Relaxed structures: R32 Ni3Se2(10-11) on R32 Ni3S2(10-11)

5 cells of Ni3Se2(10-11) on 5 of Ni3S2(10-11), with [11-2-3] along [2-31-1]; the film is strained by −3.4% and −4.6% in the plane and +4.3% along its normal. The learned potential PET-MAD placed the film on the substrate, for up to three pairs of terminations. DFT then relaxed up to 6 Å on each side of the interface, with the rest of the substrate held and the rest of the film rigid, and the same atoms of each slab alone.

The interface (90 Ni, 30 S and 30 Se atoms), relaxed in r2SCAN+rVV10:
150
Lattice="-8.0037 4.0212 0 -4.0993 -8.0423 0 0 0 38.4" pbc="T T F"
S -11.088 -2.97 7.422
S -7.066 -2.97 7.422
S -3.045 -2.97 7.422
S -7.028 1.051 7.422
S -3.006 1.051 7.422
Ni -9.087 -3.802 7.555
Ni -5.066 -3.802 7.555
Ni -9.048 0.219 7.555
Ni -5.027 0.219 7.555
Ni -1.005 0.219 7.555
Ni -7.023 -4.97 8.414
Ni -3.001 -4.97 8.414
Ni -6.984 -0.949 8.414
Ni -2.962 -0.949 8.414
Ni -6.945 3.072 8.414
S -9.02 -4.945 9.445
S -4.999 -4.945 9.445
S -8.981 -0.923 9.445
S -4.96 -0.923 9.445
S -0.939 -0.924 9.445
Ni -3.978 -6.933 9.512
Ni -7.96 -2.912 9.512
Ni -3.939 -2.912 9.512
Ni -7.921 1.109 9.512
Ni -3.9 1.109 9.512
Ni -9.048 -3.977 11.444
Ni -5.027 -3.977 11.444
Ni -9.009 0.044 11.444
Ni -4.988 0.044 11.444
Ni -0.967 0.044 11.444
S -11.036 -2.979 11.489
S -7.015 -2.98 11.489
S -2.994 -2.979 11.489
S -6.976 1.042 11.489
S -2.955 1.042 11.489
Ni -7.027 -5.009 12.468
Ni -3.005 -5.009 12.468
Ni -6.987 -0.988 12.468
Ni -2.966 -0.988 12.468
Ni -6.949 3.034 12.468
S -4.985 -0.988 13.419
S -0.963 -0.966 13.444
Ni -4.046 -6.989 13.514
S -9.065 -4.993 13.46
S -5.027 -4.999 13.467
Ni -8.046 -2.982 13.49
Ni -4.03 -2.993 13.503
S -9.021 -0.981 13.463
Ni -8.021 1.047 13.487
Ni -3.978 1.062 13.467
Ni -5.077 0.029 15.351
Ni -1.024 0.01 15.446
Ni -5.084 -4.053 15.499
Ni -9.136 -4.025 15.454
S -7.088 -3.088 15.483
S -3.087 -3.081 15.529
Ni -9.097 -0.022 15.468
S -7.075 1.004 15.478
S -3.005 1.008 15.461
S -11.135 -3.004 15.597
Ni -7.058 -1.07 16.41
Ni -3.061 -1.045 16.403
Ni -7.067 -5.084 16.529
Ni -6.984 2.986 16.548
Ni -3.077 -5.062 16.666
S -1.053 -1.099 17.345
S -5.089 -0.938 17.276
S -9.088 -5.137 17.509
Ni -8.131 -3.1 17.514
S -8.956 -1.068 17.488
Ni -8.08 0.962 17.531
Ni -4.056 0.952 17.484
Ni -4.357 -7.056 17.642
S -5.101 -4.898 17.631
Ni -4.156 -2.909 17.554
Ni -2.609 -1.109 18.83
Ni -5.446 -3.812 19.61
Ni -8.256 -0.528 19.629
Se -7.141 1.518 19.685
Ni -4.91 2.144 19.686
Se -7.77 -3.859 19.809
Se -1.503 0.706 19.76
Ni -11.347 -3.013 19.992
Se -4.524 -1.701 19.974
Se -10.481 -0.923 20.007
Ni -6.742 -5.675 20.842
Ni -5.889 -0.052 20.824
Ni -8.382 3.048 20.901
Ni -9.127 -2.493 21.014
Ni -3.497 -3.319 21.169
Se -4.247 1.194 22.017
Ni -6.351 2.059 21.996
Ni -4.86 -6.842 22.07
Se -10.741 -3.741 22.133
Ni -7.141 -3.506 22.071
Se -7.44 -1.228 22.069
Ni -3.948 -1.083 22.147
Ni -9.529 -0.332 22.119
Se -5.141 -4.566 22.16
Se -1.867 -2.077 22.228
Se -8.085 -4.088 24.178
Se -4.859 -1.687 24.211
Se -10.461 -0.89 24.199
Se -1.619 0.732 24.195
Se -7.204 1.538 24.175
Ni -4.946 1.871 24.228
Ni -5.827 -3.763 24.276
Ni -11.453 -2.961 24.263
Ni -2.588 -1.335 24.312
Ni -8.185 -0.538 24.254
Ni -6.859 -5.721 25.348
Ni -3.618 -3.308 25.348
Ni -9.241 -2.504 25.348
Ni -6 -0.091 25.348
Ni -8.382 3.126 25.348
Ni -4.883 -6.762 26.431
Ni -7.265 -3.546 26.431
Ni -4.024 -1.133 26.431
Ni -9.646 -0.328 26.431
Ni -6.406 2.084 26.431
Se -5.182 -4.503 26.492
Se -10.804 -3.698 26.492
Se -1.941 -2.09 26.492
Se -7.563 -1.286 26.492
Se -4.323 1.127 26.492
Se -2.554 -4.86 28.545
Se -8.176 -4.056 28.545
Se -4.936 -1.643 28.545
Se -1.695 0.77 28.545
Se -7.317 1.574 28.545
Ni -5.843 -3.768 28.597
Ni -11.465 -2.964 28.597
Ni -2.603 -1.355 28.597
Ni -8.225 -0.551 28.597
Ni -4.984 1.862 28.597
Ni -6.96 -5.665 29.742
Ni -3.719 -3.252 29.742
Ni -9.341 -2.448 29.742
Ni -0.479 -0.84 29.742
Ni -6.101 -0.035 29.742
Ni -4.888 -6.571 30.586
Ni -7.269 -3.354 30.586
Ni -4.029 -0.941 30.586
Ni -9.651 -0.137 30.586
Ni -6.411 2.276 30.586
Se -5.311 -4.396 31.007
Se -10.933 -3.591 31.007
Se -2.071 -1.983 31.007
Se -7.693 -1.179 31.007
Se -4.452 1.234 31.007

The strained slab of R32 Ni3Se2(10-11) alone (45 Ni and 30 Se atoms), relaxed in r2SCAN+rVV10:
75
Lattice="-8.0037 4.0212 0 -4.0993 -8.0423 0 0 0 25.6" pbc="T T F"
Se -5.528 -7.306 7.178
Se -7.909 -4.089 7.178
Se -4.669 -1.676 7.178
Se -10.291 -0.872 7.178
Se -7.05 1.541 7.178
Ni -5.718 -3.657 7.533
Ni -11.34 -2.853 7.533
Ni -2.477 -1.244 7.533
Ni -8.099 -0.44 7.533
Ni -4.859 1.973 7.533
Ni -6.723 -5.747 8.418
Ni -3.483 -3.334 8.418
Ni -9.105 -2.53 8.418
Ni -5.864 -0.117 8.418
Ni -8.246 3.1 8.418
Ni -4.809 -6.813 9.54
Ni -7.191 -3.596 9.54
Ni -3.95 -1.183 9.54
Ni -9.572 -0.379 9.54
Ni -6.332 2.034 9.54
Se -5.068 -4.536 9.615
Se -10.69 -3.732 9.615
Se -1.828 -2.123 9.615
Se -7.45 -1.319 9.615
Se -4.209 1.094 9.615
Se -8.08 -4.119 11.649
Se -4.839 -1.706 11.649
Se -10.461 -0.902 11.649
Se -1.599 0.706 11.649
Se -7.221 1.511 11.649
Ni -5.818 -3.783 11.722
Ni -11.44 -2.978 11.722
Ni -2.577 -1.37 11.722
Ni -8.199 -0.566 11.722
Ni -4.959 1.847 11.722
Ni -6.852 -5.745 12.808
Ni -3.612 -3.332 12.808
Ni -9.234 -2.528 12.808
Ni -5.993 -0.115 12.808
Ni -8.375 3.102 12.808
Ni -4.877 -6.786 13.891
Ni -7.258 -3.569 13.891
Ni -4.018 -1.156 13.891
Ni -9.64 -0.352 13.891
Ni -6.399 2.061 13.891
Se -5.175 -4.526 13.953
Se -10.797 -3.722 13.953
Se -1.934 -2.113 13.953
Se -7.557 -1.309 13.953
Se -4.316 1.104 13.953
Se -2.547 -4.883 16.006
Se -8.169 -4.079 16.006
Se -4.929 -1.666 16.006
Se -1.689 0.746 16.006
Se -7.311 1.551 16.006
Ni -5.836 -3.791 16.057
Ni -11.459 -2.987 16.057
Ni -2.596 -1.379 16.057
Ni -8.218 -0.574 16.057
Ni -4.978 1.838 16.057
Ni -6.953 -5.688 17.203
Ni -3.713 -3.276 17.203
Ni -9.335 -2.471 17.203
Ni -0.472 -0.863 17.203
Ni -6.094 -0.059 17.203
Ni -4.881 -6.594 18.046
Ni -7.263 -3.377 18.046
Ni -4.022 -0.964 18.046
Ni -9.644 -0.16 18.046
Ni -6.404 2.253 18.046
Se -5.304 -4.419 18.468
Se -10.926 -3.615 18.468
Se -2.064 -2.006 18.468
Se -7.686 -1.202 18.468
Se -4.446 1.211 18.468
